Relaxed structures: Fm-3m Al(100) on Pnma IrSi(011)

10 cells of Al(100) on 2 of IrSi(011), with [011] along [100]; the film is strained by +0.1% and −1.7% in the plane and +1.1% along its normal. The learned potential PET-MAD placed the film on the substrate, for up to three pairs of terminations. DFT then relaxed up to 6 Å on each side of the interface, with the rest of the substrate held and the rest of the film rigid, and the same atoms of each slab alone.

The interface (Al60Ir32Si32), relaxed in r2SCAN+rVV10:
124
Lattice="5.5291 0 0 0 14.0756 0 0 0 35.84" pbc="T T F"
Si 1.788 1.014 6.936
Si 0.975 4.537 6.939
Si 1.788 8.051 6.936
Si 0.975 11.574 6.939
Ir 2.784 3.061 7.565
Ir 5.508 6.583 7.569
Ir 2.784 10.098 7.565
Ir 5.508 13.62 7.569
Ir 0.074 2.496 7.781
Ir 2.689 6.018 7.791
Ir 0.074 9.534 7.781
Ir 2.689 13.055 7.791
Si 3.812 1.033 8.44
Si 4.481 4.549 8.445
Si 3.812 8.07 8.44
Si 4.481 11.587 8.445
Si 1.733 2.49 9.587
Si 1.025 6.008 9.592
Si 1.733 9.528 9.587
Si 1.025 13.046 9.592
Ir 0.002 0.98 10.386
Ir 2.757 4.497 10.386
Ir 0.002 8.018 10.386
Ir 2.757 11.535 10.386
Ir 2.779 0.499 10.57
Ir 5.511 4.019 10.576
Ir 2.779 7.537 10.57
Ir 5.511 11.057 10.576
Si 3.754 2.514 11.396
Si 4.536 6.035 11.396
Si 3.754 9.552 11.396
Si 4.536 13.073 11.396
Si 1.021 0.437 12.443
Si 1.745 3.987 12.449
Si 1.019 7.505 12.466
Si 1.738 10.986 12.462
Ir 5.499 2.488 13.144
Ir 2.789 6.013 13.211
Ir 2.777 13.029 13.194
Ir 5.526 9.52 13.272
Ir 2.726 2.023 13.515
Ir 0.027 5.517 13.533
Ir 2.771 9.015 13.544
Ir 0.009 12.572 13.516
Si 4.469 0.53 14.199
Si 3.845 4.033 14.232
Si 3.769 11.059 14.3
Si 4.503 7.524 14.356
Si 0.953 2.123 15.318
Si 1.787 12.619 15.346
Si 1.721 5.663 15.375
Si 1.067 9.129 15.401
Ir 2.778 0.617 16.121
Ir 5.488 11.213 16.132
Ir 0.053 0.03 16.242
Ir 2.731 3.51 16.252
Ir 0.013 4.147 16.373
Ir 2.782 7.686 16.408
Ir 0.047 7.125 16.528
Ir 2.699 10.655 16.525
Si 3.712 5.56 16.935
Si 4.5 2.05 16.99
Si 4.583 9.243 16.959
Si 3.792 12.751 17.008
Al 2.68 0.482 18.643
Al 0.07 11.406 18.623
Al 2.727 9.004 18.699
Al 5.519 0.372 18.762
Al 0.167 3.213 18.818
Al 2.851 3.494 18.765
Al 5.476 5.843 18.775
Al 2.602 6.356 18.922
Al 2.74 11.654 18.93
Al 0.073 8.529 19.008
Al 1.406 1.805 20.729
Al 4.135 1.806 20.712
Al 1.366 13.067 20.718
Al 4.164 13.09 20.739
Al 1.42 4.649 20.807
Al 4.178 4.611 20.821
Al 1.359 10.225 20.812
Al 4.15 10.252 20.788
Al 4.122 7.418 20.877
Al 1.379 7.431 20.978
Al 0.001 0.423 22.806
Al 2.777 0.384 22.79
Al 0.004 3.209 22.807
Al 2.775 3.184 22.824
Al 2.769 8.863 22.849
Al 2.763 11.668 22.81
Al 5.523 11.687 22.806
Al 2.769 6.001 22.878
Al 5.528 6.019 22.864
Al 5.525 8.865 22.873
Al 1.385 1.809 24.863
Al 4.149 1.809 24.863
Al 1.385 4.624 24.863
Al 4.149 4.624 24.863
Al 1.385 7.439 24.863
Al 4.149 7.439 24.863
Al 1.385 10.254 24.863
Al 4.149 10.254 24.863
Al 1.385 13.069 24.863
Al 4.149 13.069 24.863
Al 0 0.401 26.89
Al 2.764 0.401 26.89
Al 0 3.216 26.89
Al 2.764 3.216 26.89
Al 0 6.031 26.89
Al 2.764 6.031 26.89
Al 0 8.846 26.89
Al 2.764 8.846 26.89
Al 0 11.661 26.89
Al 2.764 11.661 26.89
Al 1.382 1.806 28.932
Al 4.147 1.806 28.932
Al 1.382 4.622 28.932
Al 4.147 4.622 28.932
Al 1.382 7.437 28.932
Al 4.147 7.437 28.932
Al 1.382 10.252 28.932
Al 4.147 10.252 28.932
Al 1.382 13.067 28.932
Al 4.147 13.067 28.932

The strained slab of Fm-3m Al(100) alone (Al60), relaxed in r2SCAN+rVV10:
60
Lattice="5.5291 0 0 0 14.0756 0 0 0 24" pbc="T T F"
Al 0.001 0.413 6.916
Al 2.766 0.413 6.916
Al 0.001 3.228 6.916
Al 2.766 3.228 6.916
Al 0.001 6.043 6.916
Al 2.766 6.043 6.916
Al 0.001 8.859 6.916
Al 2.766 8.859 6.916
Al 0.001 11.674 6.916
Al 2.766 11.674 6.916
Al 1.383 1.822 8.957
Al 4.147 1.822 8.957
Al 1.383 4.637 8.957
Al 4.147 4.637 8.957
Al 1.383 7.452 8.957
Al 4.147 7.452 8.957
Al 1.383 10.268 8.957
Al 4.147 10.268 8.957
Al 1.383 13.083 8.957
Al 4.147 13.083 8.957
Al 0.001 0.414 10.984
Al 2.766 0.414 10.984
Al 0.001 3.229 10.984
Al 2.766 3.229 10.984
Al 0.001 6.044 10.984
Al 2.766 6.044 10.984
Al 0.001 8.86 10.984
Al 2.766 8.86 10.984
Al 0.001 11.675 10.984
Al 2.766 11.675 10.984
Al 1.385 1.822 13.015
Al 4.149 1.822 13.015
Al 1.385 4.637 13.015
Al 4.149 4.637 13.015
Al 1.385 7.452 13.015
Al 4.149 7.452 13.015
Al 1.385 10.267 13.015
Al 4.149 10.267 13.015
Al 1.385 13.082 13.015
Al 4.149 13.082 13.015
Al 0 0.414 15.042
Al 2.764 0.414 15.042
Al 0 3.229 15.042
Al 2.764 3.229 15.042
Al 0 6.044 15.042
Al 2.764 6.044 15.042
Al 0 8.859 15.042
Al 2.764 8.859 15.042
Al 0 11.674 15.042
Al 2.764 11.674 15.042
Al 1.382 1.819 17.084
Al 4.147 1.819 17.084
Al 1.382 4.634 17.084
Al 4.147 4.634 17.084
Al 1.382 7.449 17.084
Al 4.147 7.449 17.084
Al 1.382 10.264 17.084
Al 4.147 10.264 17.084
Al 1.382 13.08 17.084
Al 4.147 13.08 17.084
